Relaxed structures from a DFT study of C on Si's site near the interface of nitrided SiO2 on the polar faces of 4H-SiC

They can include metastable forms and reference structures, such as a clean host or a free molecule. Learned potentials proposed many of the starting structures, and made any amorphous part.

A periodic cell (C84H3N13O62Si121, charge +2), relaxed in HSE06:
283
Lattice="11.0972 0 0 -0.4268 11.089 0 -0.4669 -0.38 26.8402" pbc="T T T"
C 7.982 0.709 0.564
C 2.024 2.068 0.731
C 3.278 7.299 0.707
C 0.196 7.953 0.697
C 10.123 2.947 0.823
C 6.332 6.52 0.768
C 1.208 5.066 0.893
N 8.369 8.795 0.922
N 5.401 9.574 0.895
N 10.537 10.978 0.928
N 5.001 1.384 0.955
N 7.089 3.614 1.009
N 4.187 4.291 1.006
N 9.24 5.829 1.044
N 2.444 10.257 0.971
Si 9.721 1.142 1.319
Si 5.02 7.86 1.29
Si 1.983 8.559 1.347
Si 10.041 9.296 1.312
Si 7.098 10.018 1.267
Si 1.571 0.332 1.366
Si 6.676 1.908 1.367
Si 3.753 2.595 1.373
Si 0.76 3.336 1.434
Si 8.769 4.141 1.444
Si 2.94 5.526 1.439
Si 8.039 7.085 1.418
Si 4.134 10.764 1.375
Si 5.834 4.783 1.457
Si -0.169 6.256 1.478
C 9.675 1.142 3.233
C 4.985 7.779 3.213
C 10.123 9.251 3.236
C 7.122 10.037 3.203
C 1.572 0.389 3.265
C 6.697 1.865 3.27
C 3.703 2.596 3.277
C 0.739 3.341 3.317
C 8.82 4.095 3.326
C 5.843 4.829 3.332
C 2.873 5.574 3.315
C -0.129 6.299 3.343
C 7.97 7.065 3.3
C 1.981 8.511 3.255
C 4.136 10.739 3.267
Si 6.269 0.145 3.884
Si 3.281 0.874 3.889
Si 0.292 1.605 3.882
Si 8.394 2.358 3.897
Si 5.406 3.091 3.921
Si 2.453 3.837 3.91
Si 10.537 4.57 3.908
Si 7.542 5.339 3.931
Si 4.575 6.073 3.912
Si 1.584 6.8 3.915
Si 9.678 7.554 3.914
Si 6.689 8.307 3.864
Si 3.704 9.011 3.867
Si 0.718 9.76 3.894
Si 8.829 10.494 3.851
C 6.271 0.142 5.79
C 3.293 0.869 5.787
C 0.293 1.614 5.791
C 8.396 2.361 5.797
C 5.389 3.088 5.838
C 2.442 3.841 5.811
C 10.513 4.604 5.82
C 7.529 5.336 5.818
C 4.566 6.071 5.803
C 1.577 6.807 5.811
C 9.676 7.565 5.806
C 6.685 8.292 5.777
C 3.706 9.007 5.781
C 0.731 9.78 5.822
C 8.829 10.493 5.763
Si 0.731 3.34 6.326
Si 1.61 0.424 6.427
Si 9.674 1.118 6.386
Si 6.687 1.861 6.416
Si 3.675 2.568 6.438
Si 8.797 4.096 6.399
Si 5.821 4.824 6.429
Si 2.867 5.579 6.409
Si -0.141 6.341 6.403
Si 7.964 7.064 6.419
Si 4.989 7.789 6.415
Si 2.006 8.533 6.422
Si 10.116 9.289 6.419
Si 7.124 10.004 6.403
Si 4.145 10.724 6.403
C 0.458 3.609 8.138
C 9.685 1.116 8.268
C 6.68 1.868 8.308
C 8.773 4.126 8.271
C 5.789 4.796 8.319
C 2.866 5.569 8.289
C -0.171 6.362 8.278
C 7.965 7.062 8.314
C 4.988 7.777 8.309
C 2 8.538 8.323
C 10.143 9.321 8.314
C 7.128 10 8.3
C 4.151 10.715 8.308
C 1.685 0.585 8.376
C 3.516 2.493 8.382
Si 7.975 0.622 8.941
Si 9.999 2.838 8.864
Si 7.087 3.594 8.948
Si 1.16 5.193 8.892
Si 9.244 5.83 8.937
Si 8.42 8.795 8.947
Si -0.086 -0.04 8.976
Si 5.01 1.316 8.967
C 2.366 1.762 9.038
Si 4.081 4.298 8.989
Si 6.252 6.54 8.952
Si 3.296 7.292 8.965
Si 0.29 8.067 8.965
Si 5.436 9.481 8.952
Si 2.48 10.225 8.986
C 2.119 2.006 10.499
C 10.089 2.83 10.687
C 1.171 5.108 10.725
C 7.994 0.63 10.827
C 5.008 1.352 10.832
C 7.138 3.594 10.827
C 9.274 5.802 10.825
C 6.277 6.542 10.838
C 8.42 8.781 10.832
C 5.422 9.478 10.845
C -0.106 -0.096 10.85
C 4.149 4.331 10.867
C 3.285 7.266 10.86
C 0.284 8.02 10.857
C 2.44 10.216 10.865
Si 0.755 3.316 11.037
Si 9.708 1.139 11.442
Si 6.714 1.871 11.45
Si 3.732 2.601 11.437
Si 8.868 4.067 11.429
Si 7.992 7.049 11.438
Si 1.595 0.371 11.485
Si 5.875 4.824 11.49
Si 2.85 5.543 11.499
Si -0.122 6.278 11.485
Si 4.993 7.746 11.504
Si 1.99 8.482 11.497
Si 10.118 9.275 11.487
Si 7.125 9.995 11.463
Si 4.156 10.713 11.48
C 0.802 3.261 12.766
C 9.739 1.163 13.322
C 6.697 1.877 13.305
C 3.696 2.59 13.329
C 8.925 4.034 13.326
C 8.009 7.05 13.292
C 7.118 10.001 13.339
C 5.92 4.823 13.388
C 2.833 5.489 13.414
C -0.11 6.232 13.414
C 4.978 7.711 13.413
C 1.978 8.47 13.365
C 10.121 9.303 13.381
C 4.151 10.698 13.351
C 1.612 0.404 13.452
Si 0.378 1.818 13.844
Si 2.232 3.716 13.838
Si -0.339 4.353 13.813
Si 8.421 2.35 13.922
Si 7.687 5.322 13.918
Si 3.693 8.969 13.934
Si 8.81 10.546 13.949
Si 6.268 0.155 13.954
Si 3.35 0.875 13.991
Si 5.435 3.119 13.986
Si 9.687 7.568 13.956
Si 6.711 8.253 13.974
Si 4.563 5.95 14.058
Si 1.577 6.718 14.088
Si 0.729 9.724 14.063
C 0.749 3.287 15.094
O 7.993 5.434 15.518
H 6.724 8.249 15.451
O 3.489 8.936 15.546
O 3.644 0.971 15.605
O 8.401 2.191 15.553
O 8.554 10.746 15.571
N 6.307 0.418 15.683
N 5.364 3.102 15.733
O 4.548 5.664 15.684
N 9.519 7.765 15.657
N 0.744 9.42 15.796
N 1.643 6.788 15.852
Si 7.928 0.761 16.198
H 0.708 3.28 16.18
Si 5.055 1.466 16.29
Si 2.136 8.431 16.292
Si 9.015 6.303 16.428
Si 5.017 4.494 16.738
O 10.391 5.431 16.671
Si -0.611 8.772 16.693
Si 0.627 6.248 17.183
O 6.138 5.18 17.688
O 8.241 6.752 17.736
O 0.041 7.677 17.702
O 7.915 0.878 17.768
O 3.93 3.926 17.832
O 2.586 8.426 17.812
O 9.794 9.696 17.814
O 4.901 1.52 17.896
Si 6.892 6.345 18.521
O 1.165 5.654 18.607
O 5.984 7.674 18.684
O 0.283 0.654 18.826
Si 3.995 2.584 18.759
O 2.515 1.982 18.95
Si 10.021 10.471 19.217
Si 7.624 0.374 19.272
O 6.027 10.337 19.297
Si 2.471 8.854 19.354
O 2.073 10.418 19.366
Si 1.724 0.737 19.568
Si 5.543 8.836 19.729
O 8.999 -0.275 19.762
O 7.454 5.801 19.922
Si 0.688 6.373 20.032
O 3.954 8.765 19.967
O 7.422 1.714 20.14
O 10.151 6.201 20.12
O 1.43 7.835 20.075
O 4.618 2.787 20.222
O -0.372 9.822 20.562
Si 8.814 5.503 20.75
O 8.93 3.877 20.852
O 6.223 8.467 21.136
O 1.426 0.868 21.165
Si 7.919 2.701 21.337
O 1.199 5.67 21.402
Si 5.128 2.613 21.744
Si 0.211 10.688 21.83
O 6.547 3.38 21.886
O 5.436 1.076 22.173
O 8.569 6.106 22.22
O 7.614 10.422 22.164
O 8.64 1.84 22.507
Si 6.616 9.209 22.497
O 10.53 0.067 22.772
O 3.996 3.126 22.76
O 1.257 9.926 22.808
Si 8.975 0.335 23.002
Si 1.302 5.781 23.004
O 5.332 9.814 23.262
O 7.346 8.153 23.43
Si 5.285 0.234 23.543
O 1.839 4.368 23.54
Si 7.732 6.603 23.485
O 2.355 6.913 23.468
O 6.397 5.711 23.692
O -0.081 6.121 23.76
O 3.729 0.212 23.892
Si 3.191 3.667 24.036
Si 2.033 10.362 24.165
O 8.627 0.027 24.575
O 4.583 7.322 24.74
O 6.138 0.865 24.796
O 4.194 4.688 24.793
Si 5.292 5.866 24.845
O 8.64 6.539 24.805
Si 2.986 7.529 24.807
O 2.548 9.057 24.945
O 1.514 0.143 25.144
O 2.65 2.55 25.082
Si 10.124 6.058 25.101
O -0.052 2.176 25.238
O 8.268 2.375 25.38
Si 7.601 0.872 25.509
O 9.977 4.484 25.506
Si 1.429 1.665 25.68
Si 9.732 2.922 25.834
O 6.11 5.854 26.239
O 2.518 6.724 26.152
O -0.309 7.144 26.154
H 0.777 4.692 26.643

A periodic cell (C166H6N26O124Si244), relaxed in HSE06:
566
Lattice="10.6704 11.089 0 -11.524 11.089 0 -0.4669 -0.38 26.8402" pbc="T T T"
C -3.533 11.788 0.562
C 7.564 11.788 0.562
C 3.29 7.291 0.707
C 0.206 7.943 0.696
C -9.491 13.149 0.732
C 1.607 13.149 0.732
C 2.863 18.38 0.707
C -0.221 19.032 0.696
C -0.965 2.938 0.821
C -4.759 6.516 0.767
C -1.392 14.027 0.821
C -5.186 17.605 0.767
C 1.216 5.058 0.886
N -2.722 8.785 0.913
N 8.375 8.785 0.913
N -5.69 9.565 0.896
N 5.408 9.565 0.896
N -0.551 10.968 0.922
N 10.546 10.968 0.922
C 0.79 16.147 0.886
N -1.848 5.822 1.032
N -8.645 10.248 0.966
N 2.452 10.248 0.966
N -6.515 12.465 0.951
N 4.582 12.465 0.951
N -4.427 14.696 0.997
N 6.671 14.696 0.997
N -7.328 15.372 0.999
N 3.769 15.372 0.999
N -2.275 16.911 1.032
Si -6.069 7.853 1.307
Si 5.028 7.853 1.307
Si -1.049 9.286 1.317
Si -3.992 10.006 1.278
Si 7.105 10.006 1.278
Si -1.792 12.221 1.329
Si 9.305 12.221 1.329
Si -1.476 20.375 1.317
Si 0.768 3.331 1.445
Si 2.947 5.516 1.445
Si -3.05 7.075 1.424
Si 1.993 8.549 1.35
Si -6.956 10.757 1.388
Si 4.141 10.757 1.388
Si -9.944 11.412 1.379
Si 1.153 11.412 1.379
Si -4.84 12.99 1.372
Si 6.257 12.99 1.372
Si -7.762 13.677 1.386
Si 3.336 13.677 1.386
Si 0.341 14.42 1.445
Si 2.521 16.605 1.445
Si -3.477 18.164 1.424
Si 1.566 19.638 1.35
Si -2.32 4.135 1.454
Si -0.16 6.248 1.487
Si -2.747 15.224 1.454
Si -5.68 15.866 1.457
Si 5.417 15.866 1.457
Si -0.586 17.337 1.487
C -6.104 7.773 3.217
C 4.994 7.773 3.217
C 1.992 8.496 3.244
C -0.97 9.237 3.226
C -3.967 10.029 3.203
C 7.13 10.029 3.203
C -1.839 12.221 3.23
C 9.258 12.221 3.23
C 1.566 19.585 3.244
C -1.397 20.326 3.226
C 0.748 3.333 3.309
C -2.265 4.087 3.318
C 2.883 5.564 3.311
C -0.119 6.287 3.335
C -3.119 7.056 3.296
C -6.955 10.732 3.27
C 4.143 10.732 3.27
C -9.945 11.467 3.266
C 1.153 11.467 3.266
C -4.812 12.944 3.26
C 6.285 12.944 3.26
C -7.81 13.679 3.277
C 3.287 13.679 3.277
C 0.321 14.422 3.309
C -2.692 15.176 3.318
C -5.667 15.917 3.32
C 5.43 15.917 3.32
C 2.457 16.653 3.311
C -0.546 17.376 3.335
C -3.546 18.145 3.296
Si 0.301 1.604 3.898
Si 2.455 3.829 3.926
Si -0.549 4.56 3.936
Si -3.54 5.328 3.936
Si 4.584 6.063 3.92
Si 1.591 6.786 3.921
Si -1.408 7.538 3.919
Si -4.398 8.298 3.875
Si 6.699 8.298 3.875
Si -7.388 9.005 3.878
Si 3.709 9.005 3.878
Si 0.722 9.738 3.886
Si -2.258 10.486 3.859
Si 8.839 10.486 3.859
Si -5.247 11.229 3.893
Si 5.85 11.229 3.893
Si -8.237 11.958 3.906
Si 2.861 11.958 3.906
Si -0.126 12.693 3.898
Si -3.116 13.441 3.904
Si 7.981 13.441 3.904
Si -6.096 14.178 3.912
Si 5.001 14.178 3.912
Si 2.028 14.918 3.926
Si -0.976 15.649 3.936
Si -3.967 16.417 3.936
Si 4.157 17.152 3.92
Si 1.164 17.875 3.921
Si -1.835 18.627 3.919
Si 0.296 20.827 3.886
C 0.3 1.606 5.787
C 2.448 3.834 5.807
C -0.548 4.568 5.812
C -3.54 5.325 5.813
C 4.58 6.063 5.804
C 1.588 6.791 5.808
C -1.41 7.537 5.802
C -4.403 8.283 5.78
C 6.694 8.283 5.78
C -7.387 9.003 5.783
C 3.71 9.003 5.783
C 0.727 9.736 5.782
C -2.261 10.479 5.763
C 8.836 10.479 5.763
C -5.248 11.226 5.792
C 5.849 11.226 5.792
C -8.234 11.962 5.798
C 2.863 11.962 5.798
C -0.127 12.695 5.787
C -3.112 13.439 5.794
C 7.985 13.439 5.794
C -6.091 14.182 5.798
C 5.006 14.182 5.798
C 2.021 14.923 5.807
C -0.975 15.657 5.812
C -3.967 16.414 5.813
C 4.154 17.152 5.804
C 1.161 17.88 5.808
C -1.837 18.626 5.802
C 0.3 20.824 5.782
Si 0.737 3.334 6.414
Si -2.264 4.083 6.412
Si 2.877 5.563 6.421
Si -0.128 6.304 6.415
Si -3.119 7.05 6.424
Si -6.103 7.784 6.424
Si 4.994 7.784 6.424
Si 2.008 8.513 6.428
Si -0.98 9.258 6.416
Si -3.968 9.998 6.412
Si 7.129 9.998 6.412
Si -6.956 10.728 6.418
Si 4.141 10.728 6.418
Si -9.942 11.458 6.403
Si 1.155 11.458 6.403
Si -1.834 12.197 6.399
Si 9.263 12.197 6.399
Si -4.817 12.948 6.422
Si 6.281 12.948 6.422
Si -7.796 13.689 6.417
Si 3.302 13.689 6.417
Si 0.31 14.423 6.414
Si -2.691 15.172 6.412
Si -5.672 15.912 6.427
Si 5.425 15.912 6.427
Si 2.45 16.652 6.421
Si -0.555 17.393 6.415
Si -3.545 18.139 6.424
Si 1.581 19.602 6.428
Si -1.406 20.347 6.416
C -1.407 1.103 8.276
C 0.737 3.337 8.294
C -2.27 4.089 8.282
C -5.249 4.821 8.314
C 2.879 5.562 8.298
C -0.133 6.309 8.29
C -3.116 7.045 8.315
C -6.105 7.778 8.313
C 4.993 7.778 8.313
C -9.091 8.511 8.324
C 2.006 8.511 8.324
C -0.978 9.261 8.309
C -3.97 9.995 8.304
C 7.127 9.995 8.304
C -6.957 10.727 8.314
C 4.14 10.727 8.314
C -9.939 11.453 8.282
C 1.158 11.453 8.282
C -1.834 12.192 8.276
C -4.817 12.951 8.31
C 6.28 12.951 8.31
C -7.79 13.692 8.293
C 3.307 13.692 8.293
C 0.31 14.426 8.294
C -2.697 15.178 8.282
C -5.676 15.91 8.314
C 2.452 16.651 8.298
C -0.56 17.398 8.29
C -3.543 18.134 8.315
C -1.405 20.35 8.309
Si -1.004 2.837 8.865
Si -3.966 3.593 8.937
Si 1.164 5.096 8.89
Si -1.829 5.805 8.933
Si -4.825 6.547 8.945
Si -2.684 8.773 8.94
Si -5.677 9.495 8.947
Si 5.421 9.495 8.947
Si -11.64 10.984 8.935
Si -0.543 10.984 8.935
Si -3.537 11.718 8.934
Si 7.56 11.718 8.934
Si -6.526 12.455 8.94
Si 4.571 12.455 8.94
Si -9.488 13.167 8.887
Si 1.609 13.167 8.887
Si -1.431 13.926 8.865
Si -4.392 14.682 8.937
Si -7.379 15.416 8.95
Si 3.718 15.416 8.95
Si 0.738 16.185 8.89
Si -2.256 16.894 8.933
Si -5.251 17.636 8.945
Si -3.111 19.862 8.94
Si -7.809 7.279 8.958
Si 3.288 7.279 8.958
Si 0.292 8.022 8.952
Si -8.667 10.235 8.955
Si 2.43 10.235 8.955
Si -0.135 19.111 8.952
C -1.012 2.835 10.712
C 1.166 5.109 10.749
C -9.477 13.156 10.746
C 1.62 13.156 10.746
C -1.439 13.924 10.712
C 0.739 16.198 10.749
C -3.958 3.598 10.829
C -1.825 5.801 10.833
C -4.822 6.545 10.839
C -2.682 8.78 10.832
C -5.683 9.484 10.846
C 5.414 9.484 10.846
C -11.632 10.993 10.838
C -0.535 10.993 10.838
C -3.535 11.723 10.829
C 7.562 11.723 10.829
C -6.531 12.455 10.833
C 4.566 12.455 10.833
C -4.385 14.687 10.829
C -2.252 16.89 10.833
C -5.248 17.634 10.839
C -3.109 19.869 10.832
C -7.817 7.27 10.862
C 3.28 7.27 10.862
C 0.279 8.018 10.859
C -8.674 10.229 10.865
C 2.423 10.229 10.865
C -7.376 15.418 10.856
C 3.721 15.418 10.856
C -0.148 19.107 10.859
Si 0.733 3.335 11.139
Si 0.306 14.424 11.139
Si -1.388 1.145 11.433
Si -2.231 4.064 11.435
Si -3.106 7.049 11.433
Si -1.815 12.234 11.433
Si -4.824 12.963 11.438
Si 6.273 12.963 11.438
Si -2.658 15.153 11.435
Si -3.533 18.138 11.433
Si -5.232 4.823 11.477
Si 2.844 5.541 11.489
Si -0.121 6.277 11.487
Si -6.111 7.752 11.492
Si 4.986 7.752 11.492
Si -9.113 8.495 11.484
Si 1.984 8.495 11.484
Si -0.979 9.282 11.473
Si -3.978 10.001 11.451
Si 7.119 10.001 11.451
Si -6.957 10.727 11.459
Si 4.14 10.727 11.459
Si -9.934 11.485 11.501
Si 1.163 11.485 11.501
Si -7.819 13.69 11.46
Si 3.278 13.69 11.46
Si -5.658 15.912 11.477
Si 2.418 16.63 11.489
Si -0.547 17.366 11.487
Si -1.406 20.371 11.473
C 0.734 3.33 12.862
C 0.307 14.419 12.862
C -1.37 1.173 13.33
C -3.098 7.061 13.296
C -3.989 10.011 13.336
C 7.108 10.011 13.336
C -6.962 10.713 13.348
C 4.136 10.713 13.348
C -1.797 12.262 13.33
C -4.841 12.975 13.305
C 6.256 12.975 13.305
C -3.525 18.15 13.296
C -2.194 4.051 13.351
C -5.191 4.833 13.391
C 2.823 5.502 13.425
C -0.129 6.253 13.439
C -6.13 7.722 13.412
C 4.968 7.722 13.412
C -9.131 8.485 13.368
C 1.966 8.485 13.368
C -0.986 9.315 13.381
C -7.837 13.703 13.367
C 3.26 13.703 13.367
C -2.621 15.14 13.351
C -5.618 15.922 13.391
C 2.397 16.591 13.425
C -0.556 17.342 13.439
C -1.413 20.404 13.381
C -9.933 11.507 13.487
C 1.164 11.507 13.487
Si 0.357 1.842 13.886
Si -2.691 2.359 13.919
Si 2.209 3.737 13.878
Si -0.374 4.383 13.89
Si -3.431 5.334 13.918
Si -7.415 8.983 13.924
Si 3.682 8.983 13.924
Si -2.296 10.557 13.939
Si 8.801 10.557 13.939
Si -5.27 11.253 13.94
Si 5.827 11.253 13.94
Si -0.069 12.931 13.886
Si -3.118 13.448 13.919
Si 1.783 14.826 13.878
Si -0.801 15.472 13.89
Si -3.858 16.423 13.918
Si -1.42 7.585 13.952
Si -4.398 8.266 13.963
Si 6.699 8.266 13.963
Si -8.19 11.98 14
Si 2.907 11.98 14
Si -6.103 14.219 13.986
Si 4.994 14.219 13.986
Si -1.847 18.674 13.952
Si -6.546 5.962 14.052
Si 4.551 5.962 14.052
Si 1.565 6.733 14.079
Si -10.38 9.745 14.062
Si 0.717 9.745 14.062
Si 1.138 17.822 14.079
C 0.733 3.301 15.175
C 0.306 14.39 15.175
H -4.384 8.262 15.443
H 6.713 8.262 15.443
O -3.134 5.459 15.529
O -7.614 8.942 15.546
O 3.483 8.942 15.546
O -3.561 16.548 15.529
O -2.709 2.193 15.557
O -2.551 10.743 15.572
O 8.547 10.743 15.572
O -7.884 12.063 15.622
O 3.213 12.063 15.622
O -3.136 13.282 15.557
O 4.549 5.674 15.691
N -1.59 7.782 15.664
N -5.226 11.506 15.681
N 5.872 11.506 15.681
N -6.151 14.197 15.747
N 4.946 14.197 15.747
O 4.122 16.763 15.691
N -2.017 18.871 15.664
N 0.735 9.43 15.807
N 0.309 20.519 15.807
N 1.63 6.799 15.858
N 1.203 17.888 15.858
Si -3.605 11.848 16.183
Si 7.492 11.848 16.183
H 0.717 3.272 16.263
Si -8.97 8.441 16.281
Si 2.128 8.441 16.281
Si -6.469 12.56 16.284
Si 4.628 12.56 16.284
H 0.29 14.361 16.263
Si -2.105 6.326 16.425
Si -2.531 17.415 16.425
O -0.735 5.45 16.694
Si -0.617 8.78 16.69
Si -6.509 15.586 16.73
Si 4.588 15.586 16.73
O -1.162 16.539 16.694
Si -1.043 19.869 16.69
Si 0.61 6.263 17.175
Si 0.183 17.352 17.175
O -4.97 5.179 17.704
O -2.872 6.773 17.744
O 0.029 7.689 17.716
O -5.397 16.268 17.704
O -3.298 17.862 17.744
O -0.398 18.778 17.716
O -8.518 8.441 17.809
O 2.579 8.441 17.809
O -1.31 9.703 17.822
O -3.612 11.96 17.762
O 7.485 11.96 17.762
O -7.594 15.022 17.839
O 3.503 15.022 17.839
O -1.737 20.792 17.822
O -6.622 12.608 17.9
O 4.476 12.608 17.9
Si -4.215 6.349 18.519
Si -4.642 17.438 18.519
O 1.154 5.664 18.604
O 0.727 16.753 18.604
O -5.131 7.672 18.696
O 5.966 7.672 18.696
O 0.278 0.667 18.831
O -0.149 11.756 18.831
Si -7.526 13.675 18.75
Si 3.571 13.675 18.75
O -9.009 13.079 18.954
O 2.088 13.079 18.954
Si -1.081 10.48 19.215
Si -1.508 21.569 19.215
Si -8.635 8.861 19.347
Si 2.462 8.861 19.347
O -5.07 10.337 19.306
O 6.027 10.337 19.306
Si -3.903 11.467 19.261
Si 7.194 11.467 19.261
O -9.031 10.426 19.376
O 2.066 10.426 19.376
Si -9.804 11.837 19.567
Si 1.294 11.837 19.567
Si -5.564 8.839 19.733
Si 5.533 8.839 19.733
O -2.526 10.831 19.768
O 8.571 10.831 19.768
O -3.651 5.807 19.925
O -4.077 16.896 19.925
Si 0.681 6.381 20.023
O -7.154 8.777 19.972
O 3.943 8.777 19.972
Si 0.255 17.47 20.023
O -0.954 6.207 20.121
O 1.427 7.842 20.079
O -4.111 12.808 20.132
O 6.987 12.808 20.132
O -1.38 17.296 20.121
O 1 18.931 20.079
O -6.908 13.87 20.222
O 4.189 13.87 20.222
O -0.377 9.833 20.563
O -0.804 20.922 20.563
Si -2.29 5.506 20.746
Si -2.717 16.595 20.746
O -2.173 3.878 20.846
O -2.6 14.967 20.846
O -4.887 8.467 21.143
O 6.21 8.467 21.143
O -10.104 11.97 21.166
O 0.994 11.97 21.166
Si -3.183 2.699 21.329
Si -3.609 13.788 21.329
O 1.19 5.675 21.395
O 0.764 16.764 21.395
Si -6.397 13.696 21.741
Si 4.7 13.696 21.741
Si -10.887 10.698 21.829
Si 0.21 10.698 21.829
O -4.979 14.469 21.881
O 6.118 14.469 21.881
O -2.528 6.101 22.22
O -3.475 10.411 22.16
O 7.622 10.411 22.16
O -6.079 12.163 22.174
O 5.018 12.163 22.174
O -2.955 17.19 22.22
O -2.461 1.833 22.495
Si -4.479 9.205 22.501
Si 6.618 9.205 22.501
O -2.888 12.922 22.495
O -0.568 0.072 22.773
O -9.836 9.935 22.8
O 1.261 9.935 22.8
O -0.995 11.161 22.773
O -7.529 14.207 22.756
O 3.568 14.207 22.756
Si 1.294 5.779 22.999
Si -2.553 11.421 23.003
Si 8.545 11.421 23.003
Si 0.867 16.868 22.999
O -5.756 9.817 23.269
O 5.341 9.817 23.269
O -3.749 8.145 23.427
O 7.348 8.145 23.427
O 1.843 4.367 23.523
Si -3.362 6.594 23.49
O 2.338 6.917 23.462
O 1.416 15.456 23.523
Si -3.788 17.683 23.49
O 1.911 18.006 23.462
Si -6.23 11.327 23.55
Si 4.867 11.327 23.55
O -4.695 5.7 23.688
O -5.122 16.789 23.688
O -0.09 6.107 23.754
O -0.517 17.196 23.754
O -7.789 11.302 23.884
O 3.308 11.302 23.884
Si 3.189 3.663 24.033
Si 2.763 14.752 24.033
Si -9.06 10.365 24.161
Si 2.037 10.365 24.161
O -2.904 11.105 24.568
O 8.193 11.105 24.568
O -6.514 7.318 24.686
O 4.583 7.318 24.686
O 4.196 4.685 24.778
Si -5.805 5.866 24.838
Si 5.292 5.866 24.838
O -2.452 6.533 24.804
Si -8.109 7.525 24.799
Si 2.989 7.525 24.799
O -5.378 11.958 24.796
O 5.719 11.958 24.796
O 3.769 15.774 24.778
O -2.879 17.622 24.804
O -8.541 9.056 24.927
O 2.556 9.056 24.927
Si -0.969 6.047 25.11
O -10.006 11.233 25.133
O 1.091 11.233 25.133
O -8.877 13.635 25.071
O 2.221 13.635 25.071
Si -1.396 17.136 25.11
O -0.045 2.17 25.234
O -0.472 13.259 25.234
O -2.816 2.361 25.37
O -3.243 13.45 25.37
O -1.119 4.47 25.491
Si -3.916 11.952 25.525
Si 7.181 11.952 25.525
O -1.546 15.559 25.491
Si 1.433 1.661 25.694
Si 1.006 12.75 25.694
Si -1.357 2.911 25.846
Si -1.784 14 25.846
O 2.545 6.72 26.143
O -0.298 7.138 26.144
O 2.118 17.809 26.143
O -0.724 18.227 26.144
O -4.994 5.876 26.227
O -5.421 16.965 26.227
H 0.789 4.684 26.637
H 0.362 15.773 26.637
